Relaxed structures from a DFT study of interstitial H at the coincidence interface of Al-terminated θ-CuAl2(001) with two sheets of graphene

They can include metastable forms and reference structures, such as a clean host or a free molecule. Learned potentials proposed many of the starting structures, and made any amorphous part.

A slab (Al60C80Cu30), relaxed in r2SCAN+rVV10 with the first 58 atoms held:
170
Lattice="5.9905 5.9905 0 -11.981 5.9905 0 0 0 29.23" pbc="T T F"
C -1.664 1.918 9.841
C -3.055 2.309 9.832
C 0.729 2.502 9.838
C -0.66 2.914 9.816
C -5.859 3.106 9.823
C -1.061 4.307 9.814
C -2.451 4.716 9.832
C -7.655 4.902 9.823
C 1.332 4.911 9.85
C -9.041 5.315 9.835
C -0.06 5.302 9.836
C -5.254 5.507 9.826
C 3.722 5.499 9.838
C 2.335 5.91 9.822
C -11.84 6.102 9.85
C -2.864 6.102 9.829
C -4.254 6.506 9.815
C -9.45 6.704 9.817
C -10.842 7.105 9.822
C 1.934 7.302 9.817
C -8.452 7.706 9.832
C 0.545 7.71 9.835
C -4.659 7.897 9.829
C -6.044 8.309 9.832
C -2.257 8.504 9.838
C -8.843 9.097 9.841
C -1.26 9.5 9.814
C -6.454 9.7 9.814
C -7.846 10.1 9.816
C -5.459 10.701 9.836
C 1.737 3.51 9.893
C -3.456 3.708 9.882
C -4.858 4.113 9.86
C -6.648 5.902 9.86
C 4.729 6.506 9.893
C -0.46 6.701 9.895
C -1.862 7.109 9.878
C -7.053 7.305 9.882
C -3.652 8.898 9.878
C -4.059 10.301 9.895
Cu -1.098 0.675 12.141
Cu 1.895 3.673 12.141
Cu -3.961 3.789 12.129
Cu -6.971 6.799 12.129
Cu -0.973 6.787 12.128
Cu -3.974 9.788 12.128
Al -3.086 1.701 13.387
Al -0.11 2.755 13.391
Al -7.935 4.728 13.38
Al -1.942 4.727 13.384
Al 3.975 4.66 13.391
Al -10.982 5.792 13.383
Al -4.933 5.828 13.38
Al 1.022 5.769 13.383
Al -9.06 7.675 13.387
Al -3.03 7.73 13.375
Al -6.034 8.819 13.384
Al -0.043 8.815 13.38
C 0.04 0.05 6.486
C -0.364 1.443 6.486
C -1.757 1.847 6.486
C 2.032 2.043 6.485
C 0.639 2.446 6.485
C -4.557 2.642 6.486
C -5.951 3.045 6.485
C 3.035 3.045 6.486
C -2.161 3.241 6.486
C -3.554 3.644 6.487
C 0.235 3.84 6.485
C -1.158 4.243 6.485
C -6.354 4.439 6.485
C 2.631 4.439 6.486
C -7.748 4.842 6.485
C 1.238 4.842 6.486
C -3.958 5.038 6.486
C 5.027 5.038 6.485
C -5.352 5.441 6.485
C 3.634 5.441 6.485
C -10.548 5.637 6.487
C -1.562 5.637 6.486
C -2.955 6.04 6.485
C -8.152 6.236 6.486
C 0.834 6.236 6.487
C -9.545 6.639 6.485
C -0.559 6.639 6.488
C -5.755 6.835 6.486
C 3.23 6.835 6.485
C -7.149 7.238 6.487
C 1.837 7.238 6.485
C -3.359 7.434 6.485
C -4.753 7.838 6.485
C -0.963 8.033 6.487
C -2.356 8.436 6.487
C -7.552 8.632 6.486
C -5.156 9.231 6.486
C -6.55 9.635 6.485
C -2.76 9.83 6.487
C -4.153 10.234 6.488
Cu -1.041 0.731 14.517
Cu 1.951 3.73 14.519
Cu -3.998 3.766 14.506
Cu -6.995 6.763 14.504
Cu -1.005 6.763 14.51
Cu -3.997 9.755 14.511
Al 1.016 1.69 15.718
Al -1.968 2.795 15.708
Al -6.048 4.715 15.697
Al -0.078 4.703 15.717
Al -9.046 5.807 15.709
Al -3.055 5.809 15.711
Al 2.909 5.786 15.718
Al -4.951 7.705 15.709
Al 1.036 7.705 15.711
Al -7.963 8.791 15.706
Al -1.953 8.804 15.715
Al -6.062 10.686 15.715
Cu -1.028 0.75 16.915
Cu 1.969 3.743 16.916
Cu -4.008 3.759 16.908
Cu -7.002 6.753 16.905
Cu -1.011 6.753 16.911
Cu -4.007 9.749 16.911
Al -3.048 1.724 18.093
Al -0.058 2.782 18.102
Al -7.97 4.723 18.094
Al -1.979 4.722 18.096
Al 4.001 4.714 18.101
Al -10.973 5.782 18.093
Al -4.976 5.785 18.088
Al 1.011 5.781 18.095
Al -9.035 7.712 18.092
Al -3.042 7.718 18.09
Al -6.038 8.78 18.094
Al -0.048 8.781 18.096
Cu -1.018 0.754 19.311
Cu -4.01 3.755 19.304
Cu 1.975 3.752 19.312
Cu -7.006 6.751 19.303
Cu -1.016 6.751 19.308
Cu -4.01 9.745 19.308
Al 1.03 1.705 20.479
Al -1.96 2.805 20.472
Al -6.063 4.702 20.467
Al -0.074 4.703 20.477
Al -9.055 5.803 20.472
Al -3.065 5.802 20.474
Al 2.925 5.801 20.479
Al -4.959 7.695 20.472
Al 1.032 7.697 20.474
Al -7.952 8.796 20.471
Al -1.961 8.796 20.476
Al -6.061 10.69 20.476
Cu -4.012 3.753 21.749
Cu -7.008 6.749 21.749
Cu -1.015 0.757 21.76
Cu 1.978 3.755 21.758
Cu -1.018 6.75 21.758
Cu -4.011 9.743 21.754
Al -3.09 1.686 22.72
Al -0.098 2.834 22.721
Al -7.929 4.679 22.72
Al -1.94 4.675 22.719
Al 4.058 4.67 22.72
Al -10.913 5.827 22.717
Al -4.94 5.817 22.719
Al 1.063 5.833 22.717
Al -9.079 7.676 22.72
Al -3.104 7.664 22.714
Al -6.083 8.816 22.721
Al -0.097 8.826 22.718

A slab (Al60C80Cu30H), relaxed in r2SCAN+rVV10 with the first 58 atoms held:
171
Lattice="5.9905 5.9905 0 -11.981 5.9905 0 0 0 29.23" pbc="T T F"
C -1.664 1.918 9.841
C -3.055 2.309 9.832
C 0.729 2.502 9.838
C -0.66 2.914 9.816
C -5.859 3.106 9.823
C -1.061 4.307 9.814
C -2.451 4.716 9.832
C -7.655 4.902 9.823
C 1.332 4.911 9.85
C -9.041 5.315 9.835
C -0.06 5.302 9.836
C -5.254 5.507 9.826
C 3.722 5.499 9.838
C 2.335 5.91 9.822
C -11.84 6.102 9.85
C -2.864 6.102 9.829
C -4.254 6.506 9.815
C -9.45 6.704 9.817
C -10.842 7.105 9.822
C 1.934 7.302 9.817
C -8.452 7.706 9.832
C 0.545 7.71 9.835
C -4.659 7.897 9.829
C -6.044 8.309 9.832
C -2.257 8.504 9.838
C -8.843 9.097 9.841
C -1.26 9.5 9.814
C -6.454 9.7 9.814
C -7.846 10.1 9.816
C -5.459 10.701 9.836
C 1.737 3.51 9.893
C -3.456 3.708 9.882
C -4.858 4.113 9.86
C -6.648 5.902 9.86
C 4.729 6.506 9.893
C -0.46 6.701 9.895
C -1.862 7.109 9.878
C -7.053 7.305 9.882
C -3.652 8.898 9.878
C -4.059 10.301 9.895
Cu -1.098 0.675 12.141
Cu 1.895 3.673 12.141
Cu -3.961 3.789 12.129
Cu -6.971 6.799 12.129
Cu -0.973 6.787 12.128
Cu -3.974 9.788 12.128
Al -3.086 1.701 13.387
Al -0.11 2.755 13.391
Al -7.935 4.728 13.38
Al -1.942 4.727 13.384
Al 3.975 4.66 13.391
Al -10.982 5.792 13.383
Al -4.933 5.828 13.38
Al 1.022 5.769 13.383
Al -9.06 7.675 13.387
Al -3.03 7.73 13.375
Al -6.034 8.819 13.384
Al -0.043 8.815 13.38
H -7.442 8.777 4.985
C -7.456 8.765 6.103
C 4.104 4.209 6.435
C -8.486 7.735 6.44
C -6.022 8.344 6.438
C 1.118 1.168 6.533
C -0.27 1.581 6.537
C 2.129 2.163 6.489
C -3.066 2.381 6.524
C -4.458 2.783 6.516
C -0.67 2.972 6.52
C -2.059 3.378 6.521
C 1.72 3.571 6.469
C 0.342 3.973 6.498
C -4.859 4.173 6.508
C -6.257 4.582 6.498
C 2.729 4.585 6.473
C -2.463 4.771 6.518
C -3.853 5.171 6.514
C 5.11 5.177 6.502
C -9.063 5.359 6.534
C -0.068 5.372 6.508
C -10.462 5.759 6.529
C -1.457 5.773 6.518
C -6.66 5.961 6.469
C 2.322 5.977 6.513
C -8.068 6.37 6.489
C 0.93 6.378 6.513
C -4.254 6.563 6.514
C 4.714 6.574 6.538
C -5.645 6.969 6.475
C 3.325 6.976 6.526
C -1.859 7.165 6.526
C -3.254 7.566 6.528
C 0.53 7.768 6.517
C -0.862 8.171 6.522
C -3.657 8.955 6.54
C -5.054 9.35 6.503
C -1.268 9.561 6.52
C -2.66 9.961 6.538
C -5.468 10.753 6.501
Cu -1.041 0.732 14.517
Cu 1.951 3.73 14.519
Cu -3.998 3.766 14.506
Cu -6.995 6.763 14.504
Cu -1.005 6.763 14.509
Cu -3.997 9.755 14.51
Al 1.016 1.689 15.718
Al -1.968 2.795 15.708
Al -6.048 4.715 15.697
Al -0.078 4.703 15.717
Al -9.046 5.806 15.71
Al -3.055 5.809 15.711
Al 2.909 5.787 15.718
Al -4.951 7.705 15.709
Al 1.036 7.705 15.711
Al -7.963 8.791 15.706
Al -1.952 8.804 15.715
Al -6.061 10.686 15.715
Cu -1.028 0.75 16.915
Cu 1.969 3.743 16.916
Cu -4.007 3.759 16.907
Cu -7.002 6.753 16.905
Cu -1.011 6.753 16.91
Cu -4.007 9.749 16.91
Al -3.048 1.725 18.093
Al -0.058 2.782 18.102
Al -7.969 4.723 18.094
Al -1.979 4.723 18.096
Al 4.002 4.714 18.101
Al -10.972 5.782 18.093
Al -4.976 5.785 18.088
Al 1.012 5.781 18.094
Al -9.035 7.713 18.092
Al -3.041 7.718 18.09
Al -6.037 8.78 18.094
Al -0.048 8.781 18.095
Cu -1.018 0.754 19.311
Cu -4.01 3.755 19.304
Cu 1.975 3.752 19.311
Cu -7.006 6.751 19.303
Cu -1.016 6.751 19.308
Cu -4.01 9.745 19.308
Al 1.03 1.705 20.478
Al -1.96 2.805 20.472
Al -6.063 4.702 20.466
Al -0.074 4.703 20.476
Al -9.054 5.803 20.472
Al -3.064 5.802 20.474
Al 2.925 5.801 20.478
Al -4.958 7.695 20.471
Al 1.032 7.697 20.474
Al -7.952 8.796 20.471
Al -1.961 8.796 20.475
Al -6.061 10.69 20.475
Cu -4.012 3.753 21.749
Cu -7.008 6.749 21.749
Cu -1.014 0.757 21.759
Cu 1.978 3.755 21.757
Cu -1.018 6.75 21.757
Cu -4.011 9.743 21.753
Al -3.089 1.686 22.72
Al -0.098 2.834 22.721
Al -7.929 4.679 22.72
Al -1.94 4.675 22.719
Al 4.057 4.671 22.72
Al -10.914 5.827 22.716
Al -4.939 5.818 22.718
Al 1.063 5.833 22.717
Al -9.08 7.675 22.719
Al -3.103 7.664 22.714
Al -6.083 8.817 22.721
Al -0.097 8.826 22.718

A slab (Al60C80Cu30), relaxed in r2SCAN+rVV10 with the first 58 atoms held:
170
Lattice="5.9905 5.9905 0 -11.981 5.9905 0 0 0 29.23" pbc="T T F"
C -1.664 1.918 9.841
C -3.055 2.309 9.832
C 0.729 2.502 9.838
C -0.66 2.914 9.816
C -5.859 3.106 9.823
C -1.061 4.307 9.814
C -2.451 4.716 9.832
C -7.655 4.902 9.823
C 1.332 4.911 9.85
C -9.041 5.315 9.835
C -0.06 5.302 9.836
C -5.254 5.507 9.826
C 3.722 5.499 9.838
C 2.335 5.91 9.822
C -11.84 6.102 9.85
C -2.864 6.102 9.829
C -4.254 6.506 9.815
C -9.45 6.704 9.817
C -10.842 7.105 9.822
C 1.934 7.302 9.817
C -8.452 7.706 9.832
C 0.545 7.71 9.835
C -4.659 7.897 9.829
C -6.044 8.309 9.832
C -2.257 8.504 9.838
C -8.843 9.097 9.841
C -1.26 9.5 9.814
C -6.454 9.7 9.814
C -7.846 10.1 9.816
C -5.459 10.701 9.836
C 1.737 3.51 9.893
C -3.456 3.708 9.882
C -4.858 4.113 9.86
C -6.648 5.902 9.86
C 4.729 6.506 9.893
C -0.46 6.701 9.895
C -1.862 7.109 9.878
C -7.053 7.305 9.882
C -3.652 8.898 9.878
C -4.059 10.301 9.895
Cu -1.098 0.675 12.141
Cu 1.895 3.673 12.141
Cu -3.961 3.789 12.129
Cu -6.971 6.799 12.129
Cu -0.973 6.787 12.128
Cu -3.974 9.788 12.128
Al -3.086 1.701 13.387
Al -0.11 2.755 13.391
Al -7.935 4.728 13.38
Al -1.942 4.727 13.384
Al 3.975 4.66 13.391
Al -10.982 5.792 13.383
Al -4.933 5.828 13.38
Al 1.022 5.769 13.383
Al -9.06 7.675 13.387
Al -3.03 7.73 13.375
Al -6.034 8.819 13.384
Al -0.043 8.815 13.38
C -1.109 0.558 6.493
C -0.106 1.561 6.492
C -2.906 2.356 6.491
C -4.3 2.759 6.492
C -0.51 2.954 6.491
C -1.903 3.358 6.49
C -7.099 3.554 6.491
C 1.886 3.553 6.493
C 0.493 3.957 6.492
C -4.703 4.153 6.492
C -6.097 4.556 6.492
C 2.889 4.556 6.492
C -2.307 4.752 6.492
C -3.7 5.155 6.492
C -8.897 5.351 6.491
C 0.089 5.351 6.492
C -10.29 5.754 6.491
C -1.304 5.754 6.493
C -6.5 5.95 6.492
C 2.485 5.95 6.491
C -7.894 6.353 6.492
C 1.092 6.353 6.491
C -4.104 6.549 6.491
C -5.498 6.952 6.491
C 3.488 6.952 6.492
C -10.694 7.148 6.491
C -1.708 7.148 6.494
C -3.102 7.551 6.493
C -8.298 7.747 6.492
C 0.688 7.747 6.491
C -9.691 8.15 6.492
C -0.705 8.15 6.492
C -5.901 8.346 6.492
C -7.295 8.749 6.491
C -3.505 8.945 6.493
C -4.899 9.348 6.493
C -2.502 9.948 6.492
C -7.699 10.143 6.491
C -5.302 10.742 6.492
C -6.696 11.146 6.492
Cu -1.041 0.731 14.518
Cu 1.951 3.73 14.52
Cu -3.998 3.766 14.506
Cu -6.995 6.763 14.505
Cu -1.005 6.763 14.509
Cu -3.997 9.755 14.511
Al 1.016 1.689 15.718
Al -1.967 2.795 15.708
Al -6.048 4.715 15.697
Al -0.078 4.702 15.717
Al -9.046 5.806 15.71
Al -3.055 5.809 15.71
Al 2.909 5.786 15.718
Al -4.951 7.705 15.71
Al 1.036 7.705 15.71
Al -7.963 8.791 15.707
Al -1.953 8.804 15.715
Al -6.062 10.686 15.716
Cu -1.028 0.75 16.915
Cu 1.97 3.743 16.917
Cu -4.007 3.759 16.907
Cu -7.002 6.753 16.906
Cu -1.011 6.753 16.91
Cu -4.007 9.749 16.912
Al -3.048 1.724 18.093
Al -0.057 2.781 18.103
Al -7.971 4.723 18.095
Al -1.978 4.722 18.095
Al 4.002 4.713 18.102
Al -10.972 5.782 18.094
Al -4.977 5.785 18.087
Al 1.012 5.781 18.094
Al -9.035 7.712 18.093
Al -3.042 7.717 18.09
Al -6.038 8.78 18.095
Al -0.049 8.782 18.094
Cu -1.018 0.754 19.312
Cu -4.01 3.755 19.302
Cu 1.975 3.752 19.313
Cu -7.006 6.75 19.304
Cu -1.016 6.751 19.307
Cu -4.01 9.744 19.309
Al 1.03 1.705 20.481
Al -1.96 2.805 20.471
Al -6.063 4.701 20.466
Al -0.074 4.704 20.476
Al -9.054 5.802 20.475
Al -3.065 5.803 20.471
Al 2.925 5.801 20.479
Al -4.959 7.694 20.473
Al 1.033 7.696 20.471
Al -7.953 8.796 20.472
Al -1.961 8.796 20.476
Al -6.061 10.69 20.476
Cu -4.012 3.753 21.745
Cu -1.015 0.758 21.762
Cu 1.978 3.756 21.759
Cu -7.008 6.747 21.752
Cu -1.018 6.75 21.756
Cu -4.011 9.742 21.755
Al -3.091 1.688 22.719
Al -0.101 2.838 22.72
Al -7.925 4.674 22.719
Al -1.944 4.678 22.719
Al 4.058 4.671 22.721
Al -10.913 5.827 22.719
Al -4.938 5.815 22.718
Al 1.062 5.834 22.717
Al -9.081 7.675 22.721
Al -3.103 7.662 22.713
Al -6.084 8.817 22.722
Al -0.092 8.822 22.718
